Relaxed structures from a DFT study of Al(N(CH3)2)Cl2 adsorbed on Al-terminated θ-CuAl2(001)

They can include metastable forms and reference structures, such as a clean host or a free molecule. Learned potentials proposed many of the starting structures, and made any amorphous part.

A slab (Al65C2Cl2Cu24H6N), relaxed in rev-vdW-DF2 with the first 48 atoms held:
100
Lattice="12.0884 0 0 0 12.0884 0 0 0 25" pbc="T T F"
Al 3.979 0.957 6
Al 10.023 0.957 6
Al 0.957 2.065 6
Al 7.001 2.065 6
Al 5.088 3.979 6
Al 11.132 3.979 6
Al 2.065 5.088 6
Al 8.11 5.088 6
Al 3.979 7.001 6
Al 10.023 7.001 6
Al 0.957 8.11 6
Al 7.001 8.11 6
Al 5.088 10.023 6
Al 11.132 10.023 6
Al 2.065 11.132 6
Al 8.11 11.132 6
Cu 0 0 7.218
Cu 6.044 0 7.218
Cu 3.022 3.022 7.218
Cu 9.066 3.022 7.218
Cu 0 6.044 7.218
Cu 6.044 6.044 7.218
Cu 3.022 9.066 7.218
Cu 9.066 9.066 7.218
Al 2.065 0.957 8.435
Al 8.11 0.957 8.435
Al 5.088 2.065 8.435
Al 11.132 2.065 8.435
Al 0.957 3.979 8.435
Al 7.001 3.979 8.435
Al 3.979 5.088 8.435
Al 10.023 5.088 8.435
Al 2.065 7.001 8.435
Al 8.11 7.001 8.435
Al 5.088 8.11 8.435
Al 11.132 8.11 8.435
Al 0.957 10.023 8.435
Al 7.001 10.023 8.435
Al 3.979 11.132 8.435
Al 10.023 11.132 8.435
Cu 0 0 9.653
Cu 6.044 0 9.653
Cu 3.022 3.022 9.653
Cu 9.066 3.022 9.653
Cu 0 6.044 9.653
Cu 6.044 6.044 9.653
Cu 3.022 9.066 9.653
Cu 9.066 9.066 9.653
Al 3.973 0.931 10.812
Al 9.991 0.942 10.815
Al 0.946 2.08 10.816
Al 7.006 2.065 10.802
Al 5.104 3.969 10.801
Al 11.137 3.976 10.822
Al 2.08 5.107 10.811
Al 8.131 5.119 10.796
Al 3.971 7.002 10.824
Al 10.011 7.013 10.815
Al 0.932 8.136 10.811
Al 6.982 8.143 10.806
Al 5.098 10.026 10.813
Al 11.126 10.03 10.832
Al 2.077 11.141 10.813
Al 8.104 11.143 10.868
Cu 0.013 0.019 12.107
Cu 3.007 3.024 12.119
Cu 9.061 3.023 12.135
Cu 6.033 6.078 12.113
Cu 12.082 6.069 12.118
Cu 3 9.067 12.115
Cu 9.04 9.107 12.124
Cu 6.092 0.008 12.184
Al 5.083 2.142 13.045
Al 9.956 11.29 13.036
Al 2.135 0.893 13.092
Al 11.199 2.128 13.067
Al 0.938 3.994 13.116
Al 6.957 4.032 13.057
Al 3.947 5.118 13.099
Al 9.986 5.154 13.09
Al 2.092 6.97 13.096
Al 8.127 7.006 13.101
Al 5.124 8.196 13.071
Al 11.134 8.16 13.114
Al 0.909 10.01 13.11
Al 3.987 11.111 13.132
Al 6.995 10.007 13.263
Al 7.782 1.354 13.433
N 7.943 1.276 15.432
Al 9.062 11.755 15.422
H 9.691 2.509 15.522
H 6.016 0.4 15.714
Cl 7.517 10.122 15.687
H 8.154 3.368 15.815
C 8.701 2.425 15.995
H 6.117 2.143 16.101
C 6.65 1.178 16.157
H 8.846 2.292 17.078
Cl 10.354 11.745 17.123
H 6.823 0.933 17.219

A slab (Al65C2Cl2Cu24H6N), relaxed in rev-vdW-DF2 with the first 48 atoms held:
100
Lattice="12.0884 0 0 0 12.0884 0 0 0 25" pbc="T T F"
Al 3.979 0.957 6
Al 10.023 0.957 6
Al 0.957 2.065 6
Al 7.001 2.065 6
Al 5.088 3.979 6
Al 11.132 3.979 6
Al 2.065 5.088 6
Al 8.11 5.088 6
Al 3.979 7.001 6
Al 10.023 7.001 6
Al 0.957 8.11 6
Al 7.001 8.11 6
Al 5.088 10.023 6
Al 11.132 10.023 6
Al 2.065 11.132 6
Al 8.11 11.132 6
Cu 0 0 7.218
Cu 6.044 0 7.218
Cu 3.022 3.022 7.218
Cu 9.066 3.022 7.218
Cu 0 6.044 7.218
Cu 6.044 6.044 7.218
Cu 3.022 9.066 7.218
Cu 9.066 9.066 7.218
Al 2.065 0.957 8.435
Al 8.11 0.957 8.435
Al 5.088 2.065 8.435
Al 11.132 2.065 8.435
Al 0.957 3.979 8.435
Al 7.001 3.979 8.435
Al 3.979 5.088 8.435
Al 10.023 5.088 8.435
Al 2.065 7.001 8.435
Al 8.11 7.001 8.435
Al 5.088 8.11 8.435
Al 11.132 8.11 8.435
Al 0.957 10.023 8.435
Al 7.001 10.023 8.435
Al 3.979 11.132 8.435
Al 10.023 11.132 8.435
Cu 0 0 9.653
Cu 6.044 0 9.653
Cu 3.022 3.022 9.653
Cu 9.066 3.022 9.653
Cu 0 6.044 9.653
Cu 6.044 6.044 9.653
Cu 3.022 9.066 9.653
Cu 9.066 9.066 9.653
Al 3.969 0.94 10.818
Al 10.005 0.937 10.788
Al 0.921 2.094 10.834
Al 7.002 2.078 10.826
Al 5.103 3.962 10.809
Al 2.059 5.083 10.819
Al 8.126 5.083 10.802
Al 3.961 6.973 10.811
Al 10.007 6.964 10.797
Al 0.949 8.101 10.818
Al 7.003 8.1 10.839
Al 5.108 10.001 10.807
Al 11.152 9.995 10.794
Al 2.078 11.133 10.815
Al 8.118 11.132 10.807
Al 11.117 3.996 10.907
Cu 6.042 0.001 12.121
Cu 3.034 2.994 12.11
Cu 6.038 6.043 12.12
Cu 12.055 6.022 12.139
Cu 3.023 9.043 12.118
Cu 9.056 9.031 12.117
Cu 0.005 12.067 12.109
Cu 9.103 3.028 12.179
Al 8.225 6.844 13.044
Al 2.123 0.885 13.083
Al 8.141 0.888 13.08
Al 5.145 2.111 13.1
Al 0.97 3.911 13.079
Al 6.992 3.974 13.104
Al 3.949 5.086 13.106
Al 2.09 6.945 13.098
Al 5.125 8.145 13.094
Al 11.171 8.151 13.056
Al 0.945 9.988 13.115
Al 6.978 10.001 13.109
Al 3.969 11.12 13.109
Al 9.995 11.103 13.073
Al 11.04 1.877 13.203
Al 10.105 5.019 13.426
Al 12.028 3.615 15.435
N 10.495 4.817 15.409
H 11.844 6.471 15.531
Cl 11.05 1.573 15.649
H 8.909 3.419 15.713
H 10.121 6.885 15.803
C 10.904 6.127 15.987
C 9.289 4.355 16.144
H 8.497 5.121 16.082
H 11.061 6.034 17.073
Cl 1.121 3.911 17.193
H 9.526 4.184 17.208

A slab (Al65C2Cl2Cu24H6N), relaxed in rev-vdW-DF2 with the first 48 atoms held:
100
Lattice="12.0884 0 0 0 12.0884 0 0 0 25" pbc="T T F"
Al 3.979 0.957 6
Al 10.023 0.957 6
Al 0.957 2.065 6
Al 7.001 2.065 6
Al 5.088 3.979 6
Al 11.132 3.979 6
Al 2.065 5.088 6
Al 8.11 5.088 6
Al 3.979 7.001 6
Al 10.023 7.001 6
Al 0.957 8.11 6
Al 7.001 8.11 6
Al 5.088 10.023 6
Al 11.132 10.023 6
Al 2.065 11.132 6
Al 8.11 11.132 6
Cu 0 0 7.218
Cu 6.044 0 7.218
Cu 3.022 3.022 7.218
Cu 9.066 3.022 7.218
Cu 0 6.044 7.218
Cu 6.044 6.044 7.218
Cu 3.022 9.066 7.218
Cu 9.066 9.066 7.218
Al 2.065 0.957 8.435
Al 8.11 0.957 8.435
Al 5.088 2.065 8.435
Al 11.132 2.065 8.435
Al 0.957 3.979 8.435
Al 7.001 3.979 8.435
Al 3.979 5.088 8.435
Al 10.023 5.088 8.435
Al 2.065 7.001 8.435
Al 8.11 7.001 8.435
Al 5.088 8.11 8.435
Al 11.132 8.11 8.435
Al 0.957 10.023 8.435
Al 7.001 10.023 8.435
Al 3.979 11.132 8.435
Al 10.023 11.132 8.435
Cu 0 0 9.653
Cu 6.044 0 9.653
Cu 3.022 3.022 9.653
Cu 9.066 3.022 9.653
Cu 0 6.044 9.653
Cu 6.044 6.044 9.653
Cu 3.022 9.066 9.653
Cu 9.066 9.066 9.653
Al 9.98 0.935 10.778
Al 6.967 2.077 10.766
Al 11.152 3.948 10.773
Al 5.068 3.95 10.828
Al 8.13 5.108 10.8
Al 3.952 6.968 10.776
Al 10.015 7.002 10.82
Al 0.94 8.129 10.797
Al 6.99 8.117 10.814
Al 5.098 10.01 10.802
Al 11.13 10.013 10.823
Al 8.09 11.138 10.834
Al 2.107 11.175 10.762
Al 3.993 1.01 10.914
Al 0.973 2.051 10.877
Al 2.065 5.062 10.856
Cu 9.052 3.035 12.072
Cu 6.068 6.031 12.108
Cu 12.085 6.073 12.115
Cu 3.021 9.044 12.08
Cu 9.06 9.077 12.142
Cu 12.027 12.077 12.102
Cu 6.017 12.078 12.151
Cu 2.99 2.97 12.38
Al 6.927 3.875 12.974
Al 3.899 11.133 13.024
Al 8.051 1.03 13.131
Al 11.044 2.041 13.092
Al 0.737 3.955 13.078
Al 10.019 5.088 13.097
Al 3.969 5.203 13.079
Al 8.171 6.949 13.092
Al 2.077 7.003 13.085
Al 5.063 8.075 13.106
Al 11.188 8.184 13.094
Al 6.919 9.934 13.089
Al 0.971 10.025 13.083
Al 9.897 11.231 13.076
Al 1.945 0.756 13.209
Al 5.165 1.966 13.396
Al 2.904 2.911 14.877
N 4.643 2.132 15.349
H 4.078 0.091 15.62
Cl 1.5 1.24 15.582
H 5.468 4.095 15.587
C 4.688 0.86 16.112
H 6.537 2.764 16.113
C 5.49 3.112 16.08
H 5.729 0.498 16.172
Cl 2.425 4.507 16.254
H 4.305 1.005 17.136
H 5.117 3.238 17.109

A slab (Al65C2Cl2Cu24H6N), relaxed in rev-vdW-DF2 with the first 48 atoms held:
100
Lattice="12.0884 0 0 0 12.0884 0 0 0 25" pbc="T T F"
Al 3.979 0.957 6
Al 10.023 0.957 6
Al 0.957 2.065 6
Al 7.001 2.065 6
Al 5.088 3.979 6
Al 11.132 3.979 6
Al 2.065 5.088 6
Al 8.11 5.088 6
Al 3.979 7.001 6
Al 10.023 7.001 6
Al 0.957 8.11 6
Al 7.001 8.11 6
Al 5.088 10.023 6
Al 11.132 10.023 6
Al 2.065 11.132 6
Al 8.11 11.132 6
Cu 0 0 7.218
Cu 6.044 0 7.218
Cu 3.022 3.022 7.218
Cu 9.066 3.022 7.218
Cu 0 6.044 7.218
Cu 6.044 6.044 7.218
Cu 3.022 9.066 7.218
Cu 9.066 9.066 7.218
Al 2.065 0.957 8.435
Al 8.11 0.957 8.435
Al 5.088 2.065 8.435
Al 11.132 2.065 8.435
Al 0.957 3.979 8.435
Al 7.001 3.979 8.435
Al 3.979 5.088 8.435
Al 10.023 5.088 8.435
Al 2.065 7.001 8.435
Al 8.11 7.001 8.435
Al 5.088 8.11 8.435
Al 11.132 8.11 8.435
Al 0.957 10.023 8.435
Al 7.001 10.023 8.435
Al 3.979 11.132 8.435
Al 10.023 11.132 8.435
Cu 0 0 9.653
Cu 6.044 0 9.653
Cu 3.022 3.022 9.653
Cu 9.066 3.022 9.653
Cu 0 6.044 9.653
Cu 6.044 6.044 9.653
Cu 3.022 9.066 9.653
Cu 9.066 9.066 9.653
Al 10 0.957 10.823
Al 0.968 2.067 10.837
Al 6.989 2.059 10.78
Al 5.105 3.943 10.771
Al 11.158 3.958 10.783
Al 2.067 5.076 10.844
Al 8.131 5.083 10.837
Al 3.966 6.983 10.79
Al 10.029 6.985 10.822
Al 0.952 8.119 10.819
Al 6.987 8.125 10.816
Al 5.085 10.034 10.83
Al 11.143 10.013 10.823
Al 8.098 11.15 10.819
Al 2.077 11.177 10.783
Al 3.965 1.001 10.889
Cu 12.035 0.004 12.107
Cu 3.021 3.03 12.129
Cu 9.065 3.018 12.127
Cu 6.088 6.021 12.116
Cu 3.027 9.075 12.114
Cu 9.067 9.065 12.129
Cu 5.975 0.04 12.176
Cu 0.044 6.027 12.152
Al 6.838 3.774 13.004
Al 3.995 5.125 13.042
Al 3.793 11.242 13.005
Al 8.062 0.968 13.132
Al 11.226 2.195 13.052
Al 10.065 5.07 13.13
Al 8.201 6.931 13.084
Al 2.145 6.988 13.089
Al 5.115 8.105 13.1
Al 11.196 8.159 13.093
Al 0.949 10.043 13.109
Al 6.953 9.992 13.1
Al 9.923 11.195 13.091
Al 1.826 1.035 13.291
Al 1.053 4.029 13.331
Al 4.884 2.011 13.491
N 4.443 1.994 15.472
Al 2.467 1.908 15.579
Cl 1.729 4.114 15.676
H 4.627 4.115 15.697
H 4.591 11.961 15.718
H 6.128 0.759 15.935
C 5.04 0.792 16.123
H 6.092 3.193 16.13
C 4.99 3.191 16.169
H 4.863 0.814 17.209
H 4.673 3.191 17.226
Cl 1.978 1.138 17.522

A slab (Al65C2Cl2Cu24H6N), relaxed in rev-vdW-DF2 with the first 48 atoms held:
100
Lattice="12.0884 0 0 0 12.0884 0 0 0 25" pbc="T T F"
Al 3.979 0.957 6
Al 10.023 0.957 6
Al 0.957 2.065 6
Al 7.001 2.065 6
Al 5.088 3.979 6
Al 11.132 3.979 6
Al 2.065 5.088 6
Al 8.11 5.088 6
Al 3.979 7.001 6
Al 10.023 7.001 6
Al 0.957 8.11 6
Al 7.001 8.11 6
Al 5.088 10.023 6
Al 11.132 10.023 6
Al 2.065 11.132 6
Al 8.11 11.132 6
Cu 0 0 7.218
Cu 6.044 0 7.218
Cu 3.022 3.022 7.218
Cu 9.066 3.022 7.218
Cu 0 6.044 7.218
Cu 6.044 6.044 7.218
Cu 3.022 9.066 7.218
Cu 9.066 9.066 7.218
Al 2.065 0.957 8.435
Al 8.11 0.957 8.435
Al 5.088 2.065 8.435
Al 11.132 2.065 8.435
Al 0.957 3.979 8.435
Al 7.001 3.979 8.435
Al 3.979 5.088 8.435
Al 10.023 5.088 8.435
Al 2.065 7.001 8.435
Al 8.11 7.001 8.435
Al 5.088 8.11 8.435
Al 11.132 8.11 8.435
Al 0.957 10.023 8.435
Al 7.001 10.023 8.435
Al 3.979 11.132 8.435
Al 10.023 11.132 8.435
Cu 0 0 9.653
Cu 6.044 0 9.653
Cu 3.022 3.022 9.653
Cu 9.066 3.022 9.653
Cu 0 6.044 9.653
Cu 6.044 6.044 9.653
Cu 3.022 9.066 9.653
Cu 9.066 9.066 9.653
Al 3.947 0.963 10.797
Al 10.032 0.965 10.846
Al 6.995 2.064 10.807
Al 11.183 3.936 10.779
Al 5.103 3.95 10.801
Al 2.038 5.061 10.847
Al 8.136 5.087 10.812
Al 3.949 6.985 10.788
Al 10.029 6.979 10.822
Al 0.947 8.127 10.805
Al 6.989 8.124 10.817
Al 5.084 10.025 10.842
Al 11.146 10.025 10.813
Al 8.124 11.149 10.799
Al 2.059 11.167 10.792
Al 0.986 2.057 10.901
Cu 12.07 0.043 12.133
Cu 3.005 3.043 12.146
Cu 9.086 2.992 12.12
Cu 0.032 6.02 12.145
Cu 6.075 6.038 12.117
Cu 9.076 9.046 12.122
Cu 3.025 9.116 12.127
Cu 6.004 12.074 12.126
Al 3.965 5.168 13.016
Al 3.77 11.343 13.032
Al 8.102 0.901 13.093
Al 5.091 2.079 13.103
Al 6.976 3.918 13.086
Al 10.055 5.047 13.089
Al 8.199 6.916 13.079
Al 2.111 7.023 13.073
Al 5.117 8.131 13.092
Al 11.201 8.16 13.08
Al 6.981 9.986 13.1
Al 0.94 10.061 13.118
Al 9.974 11.15 13.094
Al 11.183 2.171 13.198
Al 1.089 4.101 13.444
Al 1.877 1.147 13.455
N 1.24 4.103 15.465
Cl 10.77 1.889 15.635
H 3.343 3.766 15.613
Al 0.958 2.154 15.651
H 11.313 4.746 15.736
H 2.841 5.468 15.851
H 0.453 6.029 15.949
C 2.57 4.418 16.051
C 0.23 4.962 16.128
H 2.556 4.25 17.14
H 0.224 4.78 17.216
Cl 1.556 1.583 17.631
